Relaxed point defects in W2Se7In3 (P-6)

Each is one defect in a periodic cell, named by the atoms that it adds and removes. Nearby atoms may have rearranged, and its site needn't be the most stable one. Unless it was free, the lattice is the bulk crystal's, which may come from another functional.

Se in place of one W atom (In18Se43W11, charge -1, atomic moments summing to 0.8 μB), relaxed in r2SCAN+rVV10:
72
Lattice="10.0821 5.8209 0 0 11.6418 0 0 0 15.7381" pbc="T T T"
W 4.995 2.887 0
W 1.663 2.984 0
W 3.337 5.825 0
W 6.568 5.787 0
W 1.778 8.686 0.001
W 5.079 8.718 0
Se 0.028 10.846 0.004
W 3.47 11.625 0
W 8.315 14.528 0.001
Se 3.312 1.932 1.635
Se 0.007 2.043 1.627
Se 6.767 7.757 1.624
Se 10.08 13.614 1.644
Se 4.95 4.801 1.67
Se 8.194 4.818 1.689
Se 1.65 4.908 1.651
Se 3.422 7.73 1.657
Se 1.883 10.6 1.711
Se 5.102 10.649 1.657
Se 8.4 10.714 1.652
Se 6.681 13.567 1.651
Se 2.252 3.882 5.127
Se 5.61 5.833 5.125
Se 2.234 7.771 5.126
Se 8.964 7.763 5.097
Se 5.613 9.703 5.133
Se 2.238 11.655 5.139
Se 8.965 11.658 5.138
Se 5.597 13.587 5.13
Se 8.972 15.532 5.133
In 1.106 1.953 6.481
In 4.488 3.892 6.479
In 1.128 5.821 6.478
In 7.85 5.838 6.478
In 4.478 7.764 6.473
In 1.123 9.706 6.49
In 7.859 9.691 6.475
In 4.482 11.642 6.478
In 7.84 13.597 6.481
In 1.109 1.944 9.27
In 4.483 3.89 9.258
In 1.133 5.812 9.259
In 7.853 5.835 9.258
In 4.478 7.76 9.253
In 1.125 9.705 9.269
In 7.861 9.693 9.259
In 4.488 11.637 9.256
In 7.839 13.588 9.257
Se 2.251 3.876 10.619
Se 5.611 5.832 10.606
Se 2.239 7.761 10.613
Se 8.961 7.763 10.641
Se 5.614 9.694 10.599
Se 2.253 11.652 10.61
Se 8.972 11.654 10.601
Se 5.595 13.587 10.605
Se 8.964 15.524 10.61
Se 1.88 10.601 14.03
Se 3.313 1.933 14.103
Se 0.008 2.044 14.106
Se 4.951 4.801 14.068
Se 8.197 4.819 14.052
Se 1.65 4.908 14.085
Se 3.421 7.731 14.081
Se 6.765 7.756 14.112
Se 5.101 10.649 14.079
Se 8.399 10.716 14.083
Se 6.682 13.569 14.087
Se 10.08 13.617 14.093
W 8.428 8.812 15.735
W 6.724 11.647 15.736
W 10.059 11.679 15.736

One interstitial In atom (In43Se98W28, charge +2, atomic moments summing to 0.8 μB), relaxed in r2SCAN+rVV10:
169
Lattice="0 0 15.7381 16.8035 -5.8209 0 13.4428 11.6418 0" pbc="T T T"
W 16.809 -5.813 0.014
W 11.772 -2.907 0.016
W 15.125 -2.913 0.015
W 18.495 -2.896 0.007
W 3.357 0.006 0.007
W 10.072 0.004 0.009
W 13.441 0.003 0.015
W 16.782 0.009 0.013
W 11.766 2.906 0.01
W 15.131 2.925 0.017
W 18.483 2.909 0.011
W 21.854 2.919 0.009
W 25.215 2.901 0.009
W 13.444 5.83 0.012
W 16.807 5.824 0.015
W 20.155 5.822 0.016
W 23.531 5.819 0.016
W 26.885 5.828 0.016
W 15.134 8.724 0.016
W 18.493 8.733 0.01
W 21.856 8.71 0.014
W 11.783 8.753 0.015
Se 5.035 -0.968 1.645
Se 8.401 -0.995 1.648
Se 21.82 -0.967 1.6
Se 18.466 -0.95 1.647
Se 6.739 1.921 1.6
Se 20.171 1.952 1.646
Se 11.771 4.847 1.647
Se 8.416 4.878 1.603
Se 10.111 7.774 1.649
Se 13.448 -3.877 1.666
Se 16.825 -3.869 1.651
Se 11.752 -0.957 1.652
Se 15.111 -0.977 1.657
Se 3.362 1.943 1.656
Se 10.087 1.941 1.658
Se 13.455 1.947 1.654
Se 16.802 1.946 1.663
Se 23.529 1.946 1.656
Se 18.478 4.84 1.656
Se 25.207 4.836 1.652
Se 15.121 4.869 1.656
Se 21.841 4.86 1.654
Se 28.569 4.874 1.658
Se 13.452 7.768 1.664
Se 16.824 7.763 1.656
Se 20.167 7.758 1.663
Se 23.547 7.755 1.658
Se 15.126 10.666 1.653
In 6.721 3.876 3.708
Se 15.676 -3.897 5.123
Se 12.317 -1.954 5.124
Se 2.24 -0.006 5.148
Se 15.699 -0.017 5.125
Se 12.31 1.936 5.141
Se 19.037 1.926 5.148
Se 15.676 3.859 5.125
Se 22.396 3.857 5.146
Se 12.315 5.813 5.142
Se 19.044 5.808 5.127
Se 25.756 5.811 5.126
Se 15.671 7.753 5.122
Se 22.387 7.765 5.127
Se 12.302 9.679 5.126
Se 19.035 9.689 5.141
Se 19.083 -1.956 5.17
Se 8.93 0.033 5.165
Se 8.925 7.714 5.17
Se 22.39 0.018 5.408
Se 5.574 1.913 5.409
Se 8.985 3.863 5.409
In 17.904 -3.894 6.495
In 14.558 -1.955 6.478
In 7.833 -1.948 6.495
In 11.2 -0.018 6.483
In 17.919 -0.013 6.505
In 14.573 1.91 6.479
In 17.905 3.879 6.486
In 24.641 3.882 6.497
In 14.573 5.813 6.48
In 21.282 5.825 6.484
In 27.997 5.811 6.482
In 17.914 7.732 6.481
In 11.194 7.751 6.5
In 24.635 7.751 6.481
In 14.537 9.681 6.481
In 4.391 -0.164 6.611
In 21.186 2.081 6.615
In 11.379 3.876 6.611
In 21.183 -1.947 6.713
In 7.879 1.847 6.717
In 7.888 5.889 6.713
In 17.907 -3.889 9.281
In 7.845 -1.95 9.284
In 14.556 -1.956 9.259
In 11.2 -0.024 9.272
In 17.915 -0.023 9.291
In 14.561 1.918 9.263
In 17.911 3.871 9.269
In 24.645 3.877 9.283
In 14.569 5.813 9.266
In 21.278 5.807 9.266
In 27.999 5.809 9.263
In 17.921 7.74 9.266
In 24.637 7.748 9.261
In 11.187 7.757 9.288
In 14.555 9.687 9.266
In 4.464 -0.046 9.387
In 21.26 1.957 9.391
In 11.239 3.874 9.39
In 21.246 -1.947 9.466
In 7.853 1.901 9.473
In 7.858 5.835 9.468
Se 15.659 -3.894 10.618
Se 12.325 -1.967 10.613
Se 15.67 -0.016 10.62
Se 15.671 3.862 10.614
Se 19.041 5.802 10.617
Se 25.764 5.824 10.618
Se 22.398 7.738 10.617
Se 15.682 7.753 10.615
Se 12.321 9.694 10.62
Se 18.968 -1.964 10.706
Se 9.003 -0.071 10.703
Se 2.192 -0.01 10.656
Se 22.386 0.025 10.74
Se 5.569 1.899 10.738
Se 12.338 1.885 10.655
Se 18.986 1.93 10.662
Se 25.783 1.997 10.707
Se 9 3.865 10.742
Se 22.421 3.905 10.662
Se 12.351 5.858 10.662
Se 19.062 9.639 10.662
Se 13.447 -3.877 14.106
Se 16.816 -3.873 14.111
Se 5.031 -0.974 14.098
Se 8.407 -1.005 14.103
Se 11.758 -0.962 14.113
Se 15.109 -0.977 14.111
Se 21.825 -0.973 14.1
Se 18.455 -0.948 14.101
Se 3.354 1.939 14.09
Se 6.742 1.928 14.101
Se 10.095 1.936 14.092
Se 13.461 1.945 14.115
Se 16.796 1.948 14.103
Se 20.169 1.961 14.099
Se 23.53 1.955 14.091
Se 11.779 4.845 14.101
Se 18.478 4.846 14.111
Se 25.209 4.844 14.113
Se 8.412 4.877 14.102
Se 15.124 4.866 14.111
Se 21.84 4.867 14.114
Se 28.568 4.874 14.111
Se 10.118 7.782 14.104
Se 13.454 7.771 14.105
Se 16.819 7.76 14.111
Se 20.169 7.753 14.104
Se 23.547 7.755 14.111
Se 15.12 10.661 14.114
W 6.725 -0.039 15.73
W 20.131 0.023 15.729
W 23.517 0.02 15.73
W 5.034 2.896 15.729
W 8.425 2.915 15.731
W 10.12 5.844 15.732
